Relaxed structures: amorphous SiO2/HfO2 with an oxide layer of 75% Yb and 25% Nd

Each slab has the added oxide between SiO2 below and HfO2 above. Learned potentials melted, quenched and relaxed it. DFT then relaxed only its middle, for up to 12 steps.

A slab (Hf24Nd2O108Si24Yb6), relaxed in r2SCAN:
164
Lattice="10.5 0 0 0 10.5 0 0 0 29" pbc="T T F"
O 5.556 5.339 5.41
O 2.915 6.08 5.437
O 3.831 10.454 5.45
O 4.749 7.971 5.531
O 6.627 9.704 5.554
O 1.243 9.675 5.684
Si 4.431 6.442 5.916
O 7.293 3.114 5.962
O 9.223 9.119 5.952
Si 5.069 9.499 5.989
O 1.045 4.351 6.071
O 0.517 7.113 6.069
Si 2.395 0.167 6.248
O 1.891 1.73 6.303
Si 1.555 5.878 6.327
O 9.864 2.401 6.374
Si 6.113 4.17 6.409
Si 0.204 8.68 6.461
Si 7.862 9.688 6.63
Si 0.844 2.901 6.807
Si 8.362 2.306 6.94
O 4.822 3.277 6.881
O 8.015 0.734 7.119
O 4.457 6.346 7.53
O 5.171 9.845 7.589
O 6.718 4.893 7.748
O 2.683 10.059 7.735
O 7.599 8.615 7.845
O 1.917 5.953 7.908
O 0.293 8.938 8.068
O 8.348 3.036 8.411
O 0.941 3.118 8.421
Si 4.509 2.993 8.461
Si 3.371 5.82 8.593
Si 4.021 10.445 8.57
O 3.85 1.557 8.66
Si 7.117 3.914 8.991
O 3.652 4.265 9.01
O 5.881 2.964 9.381
O 9.674 6.869 9.433
Si 10.209 8.416 9.449
Si 7.445 8.806 9.474
O 3.864 9.533 9.847
O 8.927 9.348 9.911
O 3.688 6.63 9.959
Si 0.924 2.958 10.126
O 7.237 7.35 10.15
O 7.782 4.818 10.151
O 6.422 9.858 10.218
Si 8.456 6.279 10.393
O 0.871 8.683 10.529
O 10.071 2.211 10.621
O 2.168 1.94 10.81
O 1.079 4.398 10.806
Si 4.972 9.646 11.007
Si 4.001 6.873 11.571
O 4.479 0.566 11.654
O 4.936 8.269 11.796
Yb 8.678 1.416 11.866
O 9.073 6.261 11.876
Si 2.942 1.114 11.958
Si 0.837 9.349 11.984
O 2.579 7.21 12.226
O 4.757 5.689 12.339
Yb 0.987 5.826 12.345
O 10.017 10.27 12.259
O 2.137 10.219 12.4
O 7.947 2.944 13.139
O 0.469 8.194 13.105
O 7.644 10.253 13.201
O 3.111 1.89 13.384
Yb 8.352 5.141 13.617
Hf 9.081 8.807 13.635
O 2.194 4.909 13.832
O 5.486 1.022 14.079
O 10.277 5.517 14.197
Yb 4.245 5.05 14.316
O 8.034 7.271 14.275
Si 6.645 10.455 14.503
Si 4.042 1.543 14.685
O 6.48 5.101 14.728
O 6.082 9.054 14.946
Yb 6.873 2.874 14.988
Nd 1.78 9.115 15.114
O 9.91 9.521 15.179
O 4.558 2.952 15.339
O 4.48 6.858 15.436
Hf 1.231 5.343 15.539
Hf 6.4 7.165 15.518
O 7.464 0.809 15.624
O 3.344 0.454 15.657
O 8.595 3.662 15.825
O 1.791 7.122 16.01
O 3.002 4.719 16.331
Nd 8.966 10.345 17.18
O 6.861 7.782 17.319
O 1.497 9.707 17.288
O 0.329 4.861 17.355
O 5.356 5.038 17.503
Yb 3.659 6.649 17.514
O 4.993 1.621 17.611
O 10.066 1.804 17.587
Hf 3.94 3.475 17.646
Hf 9.185 3.64 17.643
O 4.322 8.801 17.733
Hf 3.458 0.124 17.923
O 9.556 8.219 17.872
O 2.465 2.042 18.041
O 8.307 5.536 18.102
Si 8.75 7.03 18.647
O 7.503 3.137 18.694
O 7.205 10.375 18.679
O 2.877 4.675 18.844
O 1.973 7.13 18.847
Hf 5.99 8.664 18.994
Hf 0.909 8.799 19.04
Hf 0.851 1.551 19.138
Hf 6.405 5.228 19.14
Hf 6.238 1.6 19.157
Hf 1.116 5.293 19.186
O 4.985 6.817 19.493
O 2.178 10.388 19.5
O 10.11 10.427 19.539
O 5.081 3.435 19.571
O 10.453 3.464 19.574
O 7.483 7.216 19.643
O 4.853 10.476 19.614
O 10.07 6.767 19.655
O 0.854 1.679 21.235
O 6.104 1.68 21.233
O 0.855 5.18 21.237
O 6.105 5.181 21.235
O 0.858 8.674 21.24
O 6.106 8.677 21.236
O 3.577 1.688 21.429
O 8.827 1.679 21.427
O 3.576 5.19 21.431
O 8.828 5.183 21.431
O 3.577 8.685 21.43
O 8.829 8.679 21.43
Hf 4.692 3.438 21.717
Hf 9.942 3.431 21.718
Hf 4.695 6.937 21.719
Hf 9.946 6.931 21.722
Hf 4.692 10.436 21.716
Hf 9.943 10.43 21.718
Hf 2.107 1.686 22.819
Hf 7.355 1.679 22.817
Hf 2.107 5.186 22.823
Hf 7.357 5.18 22.82
Hf 2.11 8.684 22.824
Hf 7.358 8.679 22.82
O 0.811 3.436 23.193
O 3.253 3.437 23.243
O 6.061 3.434 23.191
O 8.502 3.428 23.241
O 0.816 6.93 23.198
O 3.259 6.938 23.25
O 6.065 6.931 23.193
O 8.507 6.931 23.248
O 0.811 10.436 23.192
O 3.253 10.437 23.241
O 6.06 10.434 23.192
O 8.502 10.43 23.242

A slab (Hf24Nd2O108Si24Yb6), relaxed in r2SCAN:
164
Lattice="10.5 0 0 0 10.5 0 0 0 29" pbc="T T F"
O 7.792 6.409 5.209
O 9.318 0.576 5.322
O 5.131 6.697 5.317
O 0.735 9.336 5.346
O 4.4 3.028 5.399
O 6.5 4.325 5.362
O 9.634 3.344 5.493
O 7.236 1.981 5.647
O 1.735 3.892 5.584
O 2.828 7.731 5.606
O 10.344 5.91 5.7
Si 6.416 5.857 5.783
Si 8.843 1.992 5.982
Si 5.953 2.95 5.964
O 9.013 8.357 5.962
Si 0.259 4.372 6.103
Si 9.833 9.723 6.059
Si 9.035 6.769 6.164
Si 2.049 9.017 6.204
Si 3.193 3.701 6.312
O 2.794 10.474 6.311
Si 3.943 6.858 6.419
O 3.531 5.275 6.793
O 3.059 2.506 7.434
O 6.294 5.914 7.413
O 9.304 1.963 7.552
O 5.747 2.725 7.553
Si 2.815 0.906 7.664
O 0.318 4.396 7.731
O 8.743 6.346 7.737
O 4.352 7.884 7.656
O 1.593 8.544 7.686
O 9.842 10.011 7.659
Si 10.226 0.905 8.386
O 1.346 0.961 8.355
O 3.918 0.04 8.549
Si 7.461 5.685 8.515
O 7.516 4.09 8.832
Si 4.238 8.947 8.921
Si 6.221 3.103 9.073
Si 0.669 5.027 9.149
O 1.472 6.423 9.117
Si 1.56 8.033 9.213
O 4.994 3.868 9.847
O 7.069 6.594 9.767
O 5.611 8.832 9.768
O 9.756 0.667 9.93
O 1.513 3.885 9.916
O 2.995 8.441 9.852
O 9.83 5.334 10.03
O 0.352 8.701 10.048
O 6.695 1.924 10.088
O 8.213 8.946 10.096
Si 6.89 8.076 10.397
Si 9.609 9.627 10.526
Si 1.702 3.497 11.486
Si 4.718 4.021 11.46
Si 9.761 5.348 11.64
Si 6.605 1.753 11.742
O 1.589 1.984 11.917
O 3.147 4.175 11.855
O 5.524 5.329 11.958
O 8.217 5.321 12.045
O 6.812 7.67 11.997
O 6.385 0.199 12.142
O 0.211 4.086 12.146
O 9.606 9.871 12.122
O 5.296 2.677 12.184
O 10.495 6.655 12.296
O 7.895 2.289 12.55
Si 6.834 6.078 12.529
Nd 10.035 1.649 12.856
Si 0.685 6.661 13.806
O 1.232 8.172 13.957
Yb 9.647 8.895 13.969
Hf 6.309 9.884 13.958
O 6.877 6.058 14.102
O 4.646 9.058 14.124
O 1.547 5.441 14.258
O 10.152 0.161 14.789
O 9.796 6.704 14.783
O 7.721 8.666 14.845
O 6.189 0.988 15.041
O 9.755 2.636 15.04
Yb 2.85 9.043 15.062
O 2.383 0.572 15.387
Nd 3.862 2.424 15.624
Yb 7.577 2.596 15.561
Yb 0.118 4.548 15.583
Hf 7.793 6.666 15.752
O 5.806 3.69 15.86
O 1.696 3.119 15.951
Hf 0.668 1.328 16.142
O 8.43 4.749 16.282
O 5.87 6.697 16.542
O 3.392 8.431 16.947
O 3.615 4.606 17.26
Hf 5.496 4.952 17.289
O 7.866 2.283 17.626
O 0.302 4.939 17.643
O 8.016 7.42 17.631
O 0.57 10.425 17.64
O 3.384 2.047 17.768
O 0.205 2.467 17.923
Yb 5.567 8.629 17.914
O 0.545 7.831 17.954
Hf 2.031 3.76 18.207
Yb 9.237 9.09 18.234
O 7.125 10.09 18.229
Hf 9.026 3.922 18.321
Hf 2.167 9.031 18.47
O 6.975 4.817 18.657
O 4.199 9.925 18.807
Hf 7.477 1.209 19.36
Hf 0.374 1.195 19.546
Hf 3.782 1.184 19.533
O 2.021 5.159 19.525
Hf 0.573 6.43 19.464
Hf 7.608 6.558 19.563
O 9.226 0.115 19.672
O 9.29 5.327 19.676
O 5.919 7.623 19.694
O 1.99 0.05 19.771
O 5.651 2.019 19.809
O 2.09 2.551 19.92
O 9.072 2.622 19.929
O 2.061 7.823 19.98
O 9.16 7.849 19.966
O 0.403 1.345 21.607
O 3.9 1.347 21.607
O 7.401 1.347 21.608
O 0.403 6.597 21.599
O 3.903 6.598 21.598
O 7.404 6.598 21.6
O 0.403 3.872 21.797
O 3.9 3.872 21.794
O 7.402 3.874 21.796
O 0.402 9.124 21.796
O 3.908 9.125 21.795
O 7.406 9.127 21.793
Hf 2.151 2.755 22.089
Hf 5.65 2.758 22.086
Hf 9.151 2.757 22.087
Hf 2.155 8.009 22.079
Hf 5.656 8.009 22.079
Hf 9.153 8.009 22.082
Hf 0.403 0.092 23.19
Hf 3.905 0.093 23.189
Hf 7.405 0.093 23.19
Hf 0.404 5.345 23.184
Hf 3.902 5.345 23.182
Hf 7.403 5.346 23.184
O 2.151 1.386 23.564
O 5.648 1.39 23.562
O 9.155 1.388 23.562
O 2.153 4.196 23.613
O 5.651 4.2 23.608
O 9.152 4.198 23.611
O 2.151 6.638 23.551
O 5.653 6.641 23.554
O 9.156 6.639 23.556
O 2.156 9.443 23.609
O 5.658 9.446 23.611
O 9.151 9.444 23.614

A slab (Hf24Nd2O108Si24Yb6), relaxed in r2SCAN:
164
Lattice="10.5 0 0 0 10.5 0 0 0 29" pbc="T T F"
O 3.676 7.601 5.12
O 5.307 5.463 5.335
O 3.082 10.198 5.253
O 2.122 2.226 5.416
O 2.661 4.949 5.41
O 0.123 4.007 5.612
O 5.762 9.239 5.627
Si 3.829 6.07 5.717
O 0.396 0.261 5.844
Si 4.127 9.036 5.799
O 7.866 4.524 5.869
O 7.292 7.121 5.86
O 8.358 9.813 5.923
Si 1.979 0.696 5.992
O 8.884 2.026 5.97
Si 1.704 3.715 5.973
Si 6.698 5.622 6.216
Si 9.169 3.607 6.294
Si 7.172 8.71 6.292
Si 9.377 0.523 6.422
O 3.804 6.419 7.3
O 4.008 9.13 7.415
O 2.336 0.606 7.587
O 1.901 3.538 7.576
O 6.119 5.39 7.768
O 9.402 3.874 7.879
O 7.287 8.563 7.926
O 9.405 0.626 8.049
O 8.967 6.445 8.163
Si 3.455 10.267 8.411
Si 4.685 5.792 8.491
Si 9.754 5.168 8.784
O 0.86 5.498 8.836
Si 8.414 7.812 8.837
O 4.608 0.813 8.934
Si 1.996 4.319 8.986
O 3.58 4.695 9.12
O 9.727 8.764 9.069
Si 9.678 10.352 9.42
O 2.705 9.427 9.571
O 5.036 6.694 9.771
O 0.538 0.348 10.161
O 8.349 0.114 10.302
O 1.35 3.515 10.287
O 9.494 4.817 10.348
O 7.799 7.526 10.284
Si 4.625 1.094 10.576
Si 1.943 10.219 10.755
O 5.032 2.567 11.055
O 5.773 0.104 11.18
O 3.109 0.823 11.167
Si 0.145 4.105 11.28
Si 4.753 6.567 11.392
Si 7.351 0.064 11.561
O 4.777 4.987 11.798
O 3.377 7.207 11.817
O 7.215 3.784 11.875
Si 7.586 7.614 11.882
O 1.496 9.361 12.021
O 9.785 2.98 12.133
Si 5.6 3.669 12.104
O 6.054 7.178 12.16
O 0.852 5.05 12.375
O 7.587 9.21 12.411
O 7.775 1.294 12.49
Si 8.262 2.826 12.673
Yb 1.478 7.116 12.674
O 8.745 7.035 12.785
O 5.423 3.268 13.688
Yb 0.69 10.373 13.769
O 0.41 8.256 14.163
O 8.034 3.03 14.284
O 1.19 1.863 14.392
O 2.211 6.344 14.507
Nd 1.533 4.176 14.647
Yb 8.787 8.136 14.659
Si 6.47 2.959 14.917
O 9.376 10.27 14.856
O 2.2 10.111 15.302
O 6.318 1.396 15.362
O 8.072 6.29 15.462
Nd 4.825 10.028 15.627
Yb 1.719 7.849 15.87
O 10.307 4.702 16.019
Yb 8.373 0.989 16.15
O 6.477 3.85 16.235
O 6.888 9.229 16.189
Hf 1.604 1.348 16.309
O 2.843 2.952 16.263
Si 9.261 5.896 16.417
O 10.229 1.978 16.614
O 10.034 7.385 16.593
O 3.707 8.332 16.585
O 8.812 5.215 17.891
O 1.561 10.275 17.982
O 4.919 10.258 17.985
O 8.486 10.391 18.049
O 4.943 2.391 18.07
O 8.261 2.603 18.054
Hf 10.238 3.456 18.089
O 1.493 4.814 18.136
O 4.778 4.923 18.124
O 1.624 7.672 18.13
O 1.512 2.332 18.206
Hf 6.479 3.643 18.221
Hf 6.773 9.069 18.201
Hf 3.192 3.523 18.332
Hf 3.368 8.721 18.533
Yb 10.185 8.777 18.451
O 8.131 7.761 18.736
O 5.326 7.786 18.788
Hf 4.947 1.043 19.647
Hf 1.492 6.164 19.617
Hf 1.43 0.934 19.681
Hf 8.392 1.151 19.673
O 10.159 2.118 19.708
Hf 4.84 6.092 19.704
Hf 8.678 6.117 19.722
O 3.225 2.102 19.873
O 6.637 2.224 19.891
O 6.764 5.093 19.922
O 10.316 7.269 19.917
O 3.2 7.272 19.957
O 6.713 10.133 20.029
O 10.192 4.747 20.073
O 3.202 4.778 20.126
O 3.242 10.081 20.104
O 10.258 10.124 20.139
O 1.473 0.732 21.761
O 4.973 0.735 21.756
O 8.464 0.734 21.758
O 1.475 5.984 21.765
O 4.977 5.986 21.767
O 8.466 5.985 21.769
O 1.477 3.455 21.954
O 4.974 3.458 21.959
O 8.472 3.458 21.957
O 1.476 8.705 21.957
O 4.979 8.704 21.96
O 8.475 8.704 21.957
Hf 3.226 4.571 22.248
Hf 10.226 4.571 22.246
Hf 3.228 9.819 22.241
Hf 6.725 9.82 22.241
Hf 10.225 9.819 22.242
Hf 6.723 4.575 22.251
Hf 1.475 1.982 23.344
Hf 4.974 1.98 23.344
Hf 8.472 1.984 23.343
Hf 1.476 7.234 23.349
Hf 4.977 7.234 23.354
Hf 8.475 7.235 23.353
O 3.227 0.685 23.714
O 6.72 0.687 23.715
O 10.218 0.687 23.714
O 3.226 5.937 23.723
O 6.723 5.938 23.731
O 10.227 5.937 23.721
O 3.223 3.127 23.773
O 6.723 3.13 23.773
O 10.226 3.128 23.766
O 3.226 8.379 23.771
O 6.728 8.382 23.776
O 10.226 8.38 23.771

A slab (Hf24Nd2O108Si24Yb6), relaxed in r2SCAN:
164
Lattice="10.5 0 0 0 10.5 0 0 0 29" pbc="T T F"
O 2.317 4.683 5.113
O 4.77 3.497 5.306
O 10.159 4.002 5.275
O 4.715 6.122 5.383
O 7.372 3.883 5.665
Si 3.841 4.795 5.705
O 1.594 2.268 5.887
Si 1.159 3.825 5.901
O 6.919 7.622 5.917
O 6.469 1.469 6.138
Si 6.066 3.047 6.189
Si 8.874 3.632 6.227
O 2.811 0.039 6.259
O 8.157 9.908 6.26
Si 5.41 7.195 6.393
O 8.982 2.022 6.52
O 4.389 8.449 6.461
O 9.612 7.793 6.673
Si 7.846 0.887 6.816
Si 8.081 8.376 6.801
Si 2.26 1.358 7.035
Si 3.17 9.232 7.152
O 3.602 4.779 7.304
O 1.856 8.238 7.319
O 1.033 4.197 7.488
O 8.996 4.578 7.549
O 3.384 2.216 7.848
O 5.712 3.369 7.761
Si 0.318 7.854 7.794
O 5.585 6.609 7.908
O 1.217 0.791 8.138
Si 4.162 3.597 8.247
O 7.768 0.681 8.401
Si 10.361 4.846 8.402
O 7.567 8.204 8.36
O 3.718 9.927 8.528
O 0.245 6.421 8.568
O 10.392 9.069 8.771
Si 6.388 7.339 9.096
Si 0.566 10.461 9.336
O 9.944 3.92 9.676
O 4.213 4.05 9.809
Si 4.724 9.878 9.819
O 5.458 8.44 9.864
O 5.816 0.571 9.967
Si 7.429 0.669 9.962
O 6.821 6.181 10.102
O 10.344 1.199 10.205
O 1.623 9.785 10.311
O 7.937 2.139 10.448
Si 9.49 2.609 10.476
O 1.812 3.599 10.632
O 8.112 10.007 10.898
Si 3.256 4.08 11.143
O 3.966 10.159 11.237
Si 7.119 6.138 11.709
Si 2.474 9.646 11.659
O 8.158 7.415 11.848
O 3.022 5.52 11.913
O 7.812 4.69 11.994
O 2.65 8.104 12.009
O 9.792 2.952 12.064
Yb 1.509 2.329 12.222
Si 8.09 8.994 12.218
O 3.634 2.92 12.285
O 1.797 0.251 12.616
O 5.874 6.425 12.644
Si 2.421 6.711 12.841
Si 8.633 3.756 13.047
O 0.763 6.637 13.038
O 9.584 9.036 13.015
O 6.789 9.42 13.078
Nd 5.129 1.048 13.552
O 7.832 2.558 13.782
Si 10.419 7.776 13.865
Yb 5.248 8.008 13.871
O 9.361 4.72 14.088
O 3.257 6.899 14.222
O 4.048 9.748 14.174
Yb 0.351 0.162 14.292
O 1.002 2.315 14.267
O 1.092 8.717 14.454
O 9.45 7.316 15.09
O 6.253 0.933 15.452
O 9.213 0.028 15.629
O 3.992 2.266 15.689
Yb 8.123 1.909 15.808
Yb 2.829 8.726 15.836
O 1.733 0.341 15.931
Hf 2.061 2.2 15.903
O 7.031 5.279 15.871
Hf 8.978 5.39 15.902
O 5.114 7.774 15.984
O 9.623 3.427 16.429
Yb 5.137 5.63 16.636
O 0.912 8.53 17.041
Hf 9.456 9.001 16.952
Hf 5.244 1.374 17.13
O 0.291 5.742 17.098
O 3.987 10 17.316
O 7.735 8.077 17.379
O 6.779 2.68 17.478
O 3.071 6.997 17.628
O 1.713 3.022 17.684
Hf 5.629 8.671 17.763
O 6.545 10.455 17.915
Hf 10.493 4.019 18.175
O 8.592 5.066 18.232
O 5.915 6.694 18.26
O 4.218 4.359 18.385
Hf 1.132 7.127 18.375
O 9.42 10.352 18.351
O 4.14 1.556 18.881
O 9.716 7.531 18.895
Hf 7.887 6.794 19.147
O 9.403 2.74 19.167
Hf 7.586 3.393 19.237
Hf 2.927 3.102 19.333
Hf 3.06 10.179 19.383
Hf 7.863 10.404 19.446
O 4.49 8.769 19.492
O 1.549 4.972 19.639
Nd 4.103 6.379 19.62
O 1.783 8.619 19.771
O 1.847 1.426 19.909
O 7.062 8.595 19.87
O 6.93 1.595 19.953
O 6.772 5.109 19.979
O 2.885 3.316 21.508
O 8.136 3.313 21.511
O 2.881 6.823 21.506
O 8.133 6.812 21.51
O 2.887 10.314 21.503
O 8.139 10.307 21.511
O 0.36 3.316 21.699
O 5.612 3.314 21.705
O 0.357 6.817 21.699
O 5.608 6.814 21.702
O 0.362 10.315 21.698
O 5.613 10.314 21.704
Hf 1.478 1.565 21.989
Hf 6.728 1.563 21.997
Hf 1.474 5.068 21.99
Hf 6.725 5.066 21.995
Hf 1.477 8.566 21.987
Hf 6.726 8.564 21.995
Hf 4.141 3.313 23.092
Hf 9.393 3.313 23.092
Hf 4.138 6.816 23.09
Hf 9.39 6.814 23.091
Hf 4.14 10.313 23.089
Hf 9.395 10.311 23.091
O 0.041 1.563 23.512
O 2.849 1.567 23.46
O 5.289 1.563 23.517
O 8.101 1.566 23.466
O 0.039 5.065 23.515
O 2.845 5.07 23.461
O 5.286 5.065 23.518
O 8.099 5.066 23.465
O 0.041 8.565 23.514
O 2.848 8.57 23.461
O 5.288 8.562 23.517
O 8.099 8.563 23.468

A slab (Hf24Nd2O108Si24Yb6), relaxed in r2SCAN:
164
Lattice="10.5 0 0 0 10.5 0 0 0 29" pbc="T T F"
O 1.498 8.148 5.032
O 9.318 9.075 5.133
O 4.139 8.991 5.161
O 6.758 9.815 5.401
O 3.448 6.298 5.451
Si 2.994 7.885 5.634
Si 0.307 8.926 5.823
O 0.81 10.486 5.926
Si 5.265 9.789 6.087
Si 8.231 9.89 6.059
O 5.073 0.924 6.262
O 8.931 0.849 6.451
O 4.364 3.748 6.492
O 0.397 2.699 6.704
Si 3.603 5.219 6.712
Si 0.012 1.104 6.814
Si 4.455 2.186 7.099
O 2.082 4.79 7.143
O 2.825 8.132 7.242
O 10.45 8.149 7.241
O 2.952 1.601 7.297
O 5.263 8.869 7.465
O 8.076 9.159 7.492
Si 1.056 3.74 7.812
O 4.382 6.175 7.82
O 8.307 6.559 7.912
Si 4.171 7.804 8.101
Si 9.045 8.014 8.07
O 0.596 0.721 8.312
O 5.297 2.321 8.498
Si 2.056 1.378 8.63
O 6.665 4.502 8.613
O 10.365 4.466 8.619
O 1.823 2.925 9.035
Si 7.474 5.807 9.119
Si 5.601 3.625 9.485
O 2.741 0.304 9.639
O 9.558 8.172 9.615
O 3.979 7.74 9.702
O 6.337 6.742 9.821
O 4.509 4.813 9.916
Si 10.072 4.787 10.182
O 8.535 5.416 10.308
Si 4.815 6.382 10.338
O 0.458 6.125 10.616
Si 0.162 7.746 10.741
O 1.528 8.668 10.66
Si 2.79 9.658 10.784
O 6.127 3.015 10.875
O 10.08 3.458 11.062
O 4.538 6.579 11.895
O 3.85 9.936 11.851
O 9.985 7.966 12.197
O 3.983 3.446 12.295
Si 5.6 3.356 12.406
Si 10.27 3.078 12.721
O 1.33 3.554 12.745
O 6.251 4.839 12.794
O 6.937 7.339 12.826
Yb 8.632 6.022 12.965
Si 5.659 6.384 13.072
O 10.158 1.648 13.411
Si 2.779 3.404 13.423
O 9.117 4.032 13.361
O 6.113 2.328 13.503
Yb 5.003 0.277 13.711
Si 10.49 8.26 13.797
O 1.522 8.72 13.756
O 2.977 1.872 14.035
O 10.308 6.699 14.299
O 2.931 4.575 14.465
O 3.949 9.166 14.518
O 5.184 6.616 14.565
O 9.536 9.266 14.554
O 6.674 10.058 14.65
O 7.861 5.88 14.874
Si 2.487 9.024 15.081
Yb 7.394 3.663 15.178
Yb 6.873 8.021 15.184
O 1.996 0.046 15.634
Nd 9.998 0.818 15.564
Si 2.977 1.401 15.636
O 4.532 1.031 15.824
O 8.025 1.815 16.147
Nd 3.87 5.567 16.142
Hf 9.573 6.083 16.124
O 2.123 7.94 16.232
O 5.537 3.899 16.349
O 9.087 4.232 16.414
O 2.254 2.498 16.523
Yb 6.441 0.359 16.629
O 8.508 7.675 16.564
O 5.724 8.718 16.822
O 0.041 6.726 17.871
O 0.139 1.538 17.951
O 3.678 6.914 18.15
O 7.793 9.925 18.078
O 3.486 4.339 18.177
O 0.156 9.331 18.213
Yb 8.895 3.026 18.302
Hf 5.347 3.298 18.319
Hf 1.837 8.139 18.343
O 3.437 9.46 18.317
O 0.315 4.113 18.367
O 7.096 4.415 18.378
O 6.528 1.675 18.545
Hf 1.866 2.84 18.518
Hf 8.904 8.171 18.496
Hf 5.194 8.196 18.642
O 7.026 7.347 18.668
O 3.876 1.857 18.764
Hf 0.072 0.302 19.669
Hf 3.42 0.248 19.827
Hf 7.36 0.326 19.811
Hf 0.12 5.484 19.79
Hf 3.554 5.581 19.828
O 1.8 6.728 19.819
O 8.928 1.496 19.926
Hf 7.146 5.708 19.867
O 9.005 6.727 19.945
O 1.727 1.433 19.976
O 5.228 6.72 20.149
O 5.396 9.745 20.09
O 5.269 4.157 20.204
O 1.8 9.417 20.217
O 1.948 4.177 20.284
O 8.899 4.251 20.255
O 8.9 9.428 20.27
O 0.121 0.11 21.904
O 3.606 0.102 21.899
O 7.126 0.104 21.904
O 0.123 5.359 21.899
O 3.622 5.355 21.902
O 7.104 5.358 21.904
O 0.117 2.836 22.102
O 3.615 2.826 22.085
O 7.111 2.832 22.091
O 0.121 8.082 22.091
O 3.619 8.078 22.093
O 7.123 8.082 22.101
Hf 1.869 3.949 22.383
Hf 8.864 3.947 22.384
Hf 5.361 3.951 22.387
Hf 1.87 9.2 22.384
Hf 5.369 9.193 22.383
Hf 8.873 9.201 22.39
Hf 0.117 1.363 23.488
Hf 3.613 1.362 23.48
Hf 7.114 1.365 23.482
Hf 0.121 6.615 23.482
Hf 3.618 6.611 23.486
Hf 7.117 6.611 23.488
O 5.364 0.071 23.846
O 1.865 0.071 23.86
O 8.871 0.073 23.861
O 1.871 2.514 23.911
O 5.361 2.512 23.911
O 8.859 2.512 23.91
O 1.871 5.322 23.854
O 5.364 5.319 23.864
O 8.866 5.322 23.85
O 1.868 7.764 23.912
O 5.368 7.761 23.913
O 8.873 7.761 23.913

A slab (Hf24Nd2O108Si24Yb6), relaxed in r2SCAN:
164
Lattice="10.5 0 0 0 10.5 0 0 0 29" pbc="T T F"
O 9.98 6.447 5.064
O 8.835 9.25 5.084
O 1.002 4.284 5.41
O 8.344 1.584 5.491
Si 9.176 7.733 5.702
O 3.7 4.014 5.827
O 8.813 4.104 5.805
O 4.013 0.08 5.865
O 2.123 1.965 5.931
Si 10.143 5.045 5.904
O 7.734 7.048 5.894
O 5.351 8.254 5.858
Si 8.335 0.041 6.013
O 6.27 3.27 6.076
Si 2.203 3.553 6.236
Si 7.845 2.907 6.327
O 1.362 9.98 6.289
O 5.545 5.747 6.446
O 6.756 10.362 6.353
Si 2.582 0.539 6.518
Si 5.262 9.753 6.482
Si 5.084 4.227 6.644
Si 6.294 7.138 6.575
O 10.095 8.07 6.999
O 9.394 0.018 7.269
Si 0.196 9.522 7.354
O 10.331 5.324 7.507
O 1.98 3.914 7.824
O 7.871 2.614 7.941
O 2.798 0.661 8.117
O 6.611 7.559 8.123
O 4.989 9.603 8.069
O 4.756 4.007 8.213
Si 0.583 4.335 8.553
O 10.26 2.956 8.726
O 0.914 9.46 8.803
Si 6.01 8.761 9.062
Si 8.768 2.696 9.271
Si 2.109 10.426 9.4
O 7.156 9.697 9.705
Yb 4.258 4.679 10.006
O 0.799 4.977 9.953
O 8.708 1.306 10.099
O 8.335 4.001 10.145
O 2.952 9.3 10.189
O 5.176 8.102 10.303
O 1.859 1.133 10.484
O 3.116 6.45 10.452
Si 3.623 7.953 10.732
Si 8.125 10.455 10.774
O 6.019 5.203 10.902
O 9.301 9.43 11.23
O 3.05 3.568 11.417
Si 7.444 4.629 11.354
Si 2.204 2.135 11.716
Yb 1.392 5.48 11.732
O 0.506 7.321 11.693
O 7.304 0.38 12.1
O 7.162 3.298 12.275
Si 10.162 8.549 12.282
O 0.893 2.832 12.43
O 8.22 5.649 12.363
O 3.388 8.026 12.382
O 0.942 9.545 12.766
O 3.208 1.514 12.863
Si 2.213 8.727 13.305
O 9.294 8.027 13.563
Si 7.478 0.599 13.714
Si 6.781 3.457 13.837
O 2.715 5.436 13.818
Yb 3.437 3.416 13.858
O 0.161 5.35 13.934
O 5.397 4.321 14.018
O 8.937 1.157 14.1
Yb 10.105 2.907 14.105
O 6.413 1.89 14.193
Hf 8.719 6.245 14.243
Nd 4.852 6.728 14.295
O 3.164 9.533 14.311
O 1.627 7.627 14.407
O 6.596 9.938 14.397
Yb 4.718 0.424 14.597
O 8.126 3.995 14.604
Si 1.452 6.005 14.71
O 6.899 6.498 15.106
O 1.478 3.178 15.234
O 3.767 2.163 15.563
Si 2.286 2.192 16.25
O 1.431 5.942 16.283
O 9.069 6.01 16.31
O 4.254 6.689 16.322
O 1.413 0.828 16.386
Nd 2.291 9.125 16.437
O 4.369 10.213 16.521
Hf 7.248 5.815 17.008
O 5.66 4.603 17.524
O 2.532 2.593 17.831
O 0.141 8.186 17.888
O 6.32 1.909 18.023
Hf 1.038 6.403 18.159
O 6.35 7.144 18.192
O 2.802 7.665 18.206
O 6.467 9.91 18.187
O 9.629 0.221 18.311
Hf 4.753 0.539 18.265
Hf 4.384 6.155 18.313
O 2.781 10.374 18.459
Yb 1.028 1.037 18.648
O 2.603 5.19 18.674
Hf 7.866 0.722 18.857
O 7.773 4.687 18.854
O 0.005 4.931 19.016
Hf 6.168 3.479 19.283
Hf 2.923 3.497 19.682
Hf 6.323 8.533 19.665
Hf 9.952 8.834 19.663
Hf 2.812 8.879 19.807
O 4.479 2.125 19.9
O 4.682 4.669 19.85
O 4.705 9.804 19.883
O 7.924 2.281 20.127
O 4.557 7.365 20.127
O 8.059 9.651 20.081
O 1.016 9.942 20.109
O 1.266 2.405 20.207
Hf 9.119 4.974 20.212
O 8.424 7.001 20.189
O 1.036 7.362 20.186
O 2.838 3.401 21.801
O 6.343 3.405 21.803
O 9.84 3.402 21.798
O 2.853 8.654 21.808
O 6.349 8.656 21.813
O 9.844 8.651 21.81
O 2.844 0.878 21.998
O 6.345 0.882 22.005
O 9.845 0.877 21.992
O 2.844 6.131 21.996
O 6.344 6.132 22.003
O 9.845 6.13 21.996
Hf 1.093 1.996 22.282
Hf 4.593 1.996 22.289
Hf 8.096 1.997 22.286
Hf 1.095 7.247 22.291
Hf 4.596 7.248 22.295
Hf 8.096 7.25 22.296
Hf 2.841 4.661 23.382
Hf 6.343 4.662 23.387
Hf 9.842 4.66 23.381
Hf 2.846 9.912 23.39
Hf 6.346 9.914 23.394
Hf 9.847 9.915 23.388
O 1.093 0.564 23.814
O 4.593 0.564 23.819
O 8.1 0.565 23.816
O 1.091 3.371 23.751
O 4.592 3.371 23.756
O 8.093 3.372 23.755
O 1.093 5.811 23.812
O 4.59 5.81 23.818
O 8.095 5.811 23.816
O 1.098 8.622 23.76
O 4.596 8.624 23.765
O 8.096 8.623 23.768
